Relaxed surfaces of Ni5Fe4 (I4/mmm)

Miller indices refer to the conventional cell with roughly a = 2.5 Å, c = 31.7 Å. A slab's termination, or an adsorbate's site, needn't be the most stable one. Unless it was free, the lattice is the bulk crystal's, which may come from another functional.

A (109) slab (16 Fe and 20 Ni atoms, net moment 58 μB), relaxed in RPBE:
36
Lattice="2.5417 0 0 -1.2708 19.829 0 0 0 20.387" pbc="T T F"
Fe 0 1.526 7.11
Ni 1.271 3.732 7.124
Fe 0 5.944 7.089
Ni 1.271 8.148 7.114
Fe 0 10.363 7.08
Ni 1.271 12.567 7.107
Fe 0 14.774 7.092
Ni 1.271 16.951 7.148
Ni 0 19.147 7.123
Ni 1.271 6.606 9.139
Ni 1.271 11.022 9.129
Fe 0 13.231 9.143
Ni 1.271 15.434 9.147
Ni 1.271 2.193 9.154
Fe 0 4.403 9.165
Fe 0 8.818 9.156
Ni 0 17.636 9.177
Fe 1.271 19.823 9.174
Fe 0 2.985 11.231
Ni 1.271 5.196 11.248
Fe 0 7.4 11.222
Ni 1.271 9.609 11.233
Fe 0 11.809 11.213
Ni 1.271 13.996 11.21
Ni 0 16.198 11.24
Fe 1.271 18.401 11.244
Ni 1.271 0.781 11.257
Ni 0 14.681 13.239
Fe 0 1.439 13.307
Ni 1.271 3.655 13.273
Fe 0 5.858 13.298
Ni 1.271 8.071 13.263
Fe 0 10.277 13.277
Ni 1.271 12.485 13.264
Fe 1.271 16.858 13.295
Ni 0 19.065 13.28

A (109) slab with O added as an adsorbate (32 Fe, 40 Ni and 1 O atoms, net moment 117.2 μB), relaxed in RPBE with the first 36 atoms held:
73
Lattice="5.0834 0 0 -1.2708 19.829 0 0 0 20.387" pbc="T T F"
Fe 0 5.944 5.839
Fe 2.542 5.944 5.839
Fe 0 10.363 5.83
Fe 2.542 10.363 5.83
Fe 0 14.774 5.842
Fe 2.542 14.774 5.842
Fe 0 1.526 5.86
Fe 2.542 1.526 5.86
Ni 1.271 3.732 5.874
Ni 3.813 3.732 5.874
Ni 1.271 8.148 5.864
Ni 3.813 8.148 5.864
Ni 1.271 12.567 5.857
Ni 3.813 12.567 5.857
Ni 1.271 16.951 5.898
Ni 3.813 16.951 5.898
Ni 0 19.147 5.873
Ni 2.542 19.147 5.873
Ni 1.271 2.193 7.904
Ni 3.813 2.193 7.904
Fe 0 4.403 7.915
Fe 2.542 4.403 7.915
Ni 1.271 6.606 7.889
Ni 3.813 6.606 7.889
Fe 0 8.818 7.906
Fe 2.542 8.818 7.906
Ni 1.271 11.022 7.879
Ni 3.813 11.022 7.879
Fe 0 13.231 7.893
Fe 2.542 13.231 7.893
Ni 1.271 15.434 7.897
Ni 3.813 15.434 7.897
Ni 0 17.636 7.927
Ni 2.542 17.636 7.927
Fe -1.271 19.823 7.924
Fe 1.271 19.823 7.924
Ni 1.272 0.781 10.032
Ni 3.813 0.783 10.028
Fe -0.002 2.978 9.987
Fe 2.545 2.978 9.987
Ni 1.272 5.195 9.984
Ni 3.814 5.178 10.01
Fe 0 7.401 9.972
Fe 2.544 7.401 9.972
Ni 1.272 9.612 9.982
Ni 3.814 9.61 9.983
Fe 0.001 11.807 9.961
Fe 2.543 11.807 9.961
Ni 1.272 13.992 9.957
Ni 3.813 13.992 9.958
Ni 0.001 16.188 9.985
Ni 2.543 16.191 9.989
Fe 1.269 18.392 9.983
Fe 3.817 18.392 9.983
Ni 1.272 3.705 11.99
Fe 0.005 5.9 12.034
Fe 2.54 5.901 12.033
Ni 1.272 8.094 12.013
Ni 3.814 8.092 12.016
Fe 0.001 10.283 12.032
Fe 2.543 10.284 12.033
Ni 1.272 12.481 12.018
Ni 3.814 12.481 12.018
Ni 0.001 14.663 11.987
Ni 2.543 14.664 11.988
Fe 1.267 16.825 12.046
Fe 3.818 16.825 12.046
Ni 0.002 19.025 12.015
Ni 2.543 18.998 12.007
Fe 0.023 1.39 12.12
Fe 2.521 1.391 12.119
Ni 3.813 3.722 12.095
O 3.813 2.174 13.226

A (109) slab with O added as an adsorbate (32 Fe, 40 Ni and 1 O atoms, net moment 117.2 μB), relaxed in RPBE with the first 36 atoms held:
73
Lattice="5.0834 0 0 -1.2708 19.829 0 0 0 20.387" pbc="T T F"
Fe 0 5.944 5.839
Fe 2.542 5.944 5.839
Fe 0 10.363 5.83
Fe 2.542 10.363 5.83
Fe 0 14.774 5.842
Fe 2.542 14.774 5.842
Fe 0 1.526 5.86
Fe 2.542 1.526 5.86
Ni 1.271 3.732 5.874
Ni 3.813 3.732 5.874
Ni 1.271 8.148 5.864
Ni 3.813 8.148 5.864
Ni 1.271 12.567 5.857
Ni 3.813 12.567 5.857
Ni 1.271 16.951 5.898
Ni 3.813 16.951 5.898
Ni 0 19.147 5.873
Ni 2.542 19.147 5.873
Ni 1.271 2.193 7.904
Ni 3.813 2.193 7.904
Fe 0 4.403 7.915
Fe 2.542 4.403 7.915
Ni 1.271 6.606 7.889
Ni 3.813 6.606 7.889
Fe 0 8.818 7.906
Fe 2.542 8.818 7.906
Ni 1.271 11.022 7.879
Ni 3.813 11.022 7.879
Fe 0 13.231 7.893
Fe 2.542 13.231 7.893
Ni 1.271 15.434 7.897
Ni 3.813 15.434 7.897
Ni 0 17.636 7.927
Ni 2.542 17.636 7.927
Fe -1.271 19.823 7.924
Fe 1.271 19.823 7.924
Ni 1.272 0.779 10.022
Ni 3.813 0.787 10.03
Fe -0.004 2.974 9.981
Fe 2.548 2.974 9.981
Ni 1.272 5.195 9.989
Ni 3.813 5.196 9.996
Fe 0 7.399 9.972
Fe 2.543 7.399 9.972
Ni 1.272 9.607 9.983
Ni 3.813 9.607 9.984
Fe 0.001 11.804 9.961
Fe 2.543 11.803 9.961
Ni 1.272 13.989 9.957
Ni 3.813 13.989 9.957
Ni 0.001 16.184 9.98
Ni 2.543 16.19 9.979
Fe 1.263 18.396 9.996
Fe 3.822 18.396 9.996
Ni 1.272 3.698 11.998
Ni 3.814 3.667 12.002
Fe -0.001 5.878 12.045
Fe 2.545 5.878 12.045
Ni 1.272 8.077 12.017
Ni 3.814 8.079 12.016
Fe 0.001 10.271 12.034
Fe 2.543 10.271 12.033
Ni 1.272 12.469 12.018
Ni 3.813 12.468 12.017
Ni 0.001 14.65 11.986
Ni 2.543 14.652 11.982
Fe 1.269 16.811 12.031
Fe 3.816 16.811 12.032
Ni 2.543 18.998 11.996
Fe -0.007 1.457 12.137
Fe 2.552 1.454 12.137
Ni 0.001 18.976 12.118
O 1.271 0.707 13.268

A (109) slab (32 Fe and 40 Ni atoms, net moment 117.7 μB), relaxed in RPBE with the first 36 atoms held:
72
Lattice="5.0834 0 0 -1.2708 19.829 0 0 0 20.387" pbc="T T F"
Fe 0 5.944 5.839
Fe 2.542 5.944 5.839
Fe 0 10.363 5.83
Fe 2.542 10.363 5.83
Fe 0 14.774 5.842
Fe 2.542 14.774 5.842
Fe 0 1.526 5.86
Fe 2.542 1.526 5.86
Ni 1.271 3.732 5.874
Ni 3.813 3.732 5.874
Ni 1.271 8.148 5.864
Ni 3.813 8.148 5.864
Ni 1.271 12.567 5.857
Ni 3.813 12.567 5.857
Ni 1.271 16.951 5.898
Ni 3.813 16.951 5.898
Ni 0 19.147 5.873
Ni 2.542 19.147 5.873
Ni 1.271 2.193 7.904
Ni 3.813 2.193 7.904
Fe 0 4.403 7.915
Fe 2.542 4.403 7.915
Ni 1.271 6.606 7.889
Ni 3.813 6.606 7.889
Fe 0 8.818 7.906
Fe 2.542 8.818 7.906
Ni 1.271 11.022 7.879
Ni 3.813 11.022 7.879
Fe 0 13.231 7.893
Fe 2.542 13.231 7.893
Ni 1.271 15.434 7.897
Ni 3.813 15.434 7.897
Ni 0 17.636 7.927
Ni 2.542 17.636 7.927
Fe -1.271 19.823 7.924
Fe 1.271 19.823 7.924
Ni 1.272 0.779 10.011
Ni 3.813 0.779 10.01
Fe 0.001 2.982 9.983
Fe 2.543 2.982 9.982
Ni 1.272 5.193 10
Ni 3.813 5.193 10.001
Fe 0.001 7.396 9.974
Fe 2.543 7.396 9.974
Ni 1.272 9.606 9.984
Ni 3.813 9.606 9.984
Fe 0.001 11.805 9.962
Fe 2.543 11.805 9.962
Ni 1.272 13.993 9.96
Ni 3.813 13.993 9.96
Ni 0.001 16.195 9.99
Ni 2.543 16.195 9.991
Fe 1.272 18.399 9.995
Fe 3.814 18.399 9.995
Ni 1.272 3.649 12.028
Ni 3.814 3.651 12.028
Ni 1.272 8.068 12.017
Ni 3.814 8.068 12.017
Fe 0.001 10.272 12.031
Fe 2.543 10.272 12.031
Ni 1.272 12.482 12.015
Ni 3.814 12.482 12.015
Ni 0.001 14.676 11.988
Ni 2.543 14.676 11.988
Ni 0.001 19.059 12.034
Ni 2.543 19.058 12.033
Fe 0 1.432 12.065
Fe 2.544 1.432 12.065
Fe 0.001 5.853 12.053
Fe 2.543 5.853 12.053
Fe 1.272 16.854 12.05
Fe 3.814 16.854 12.051
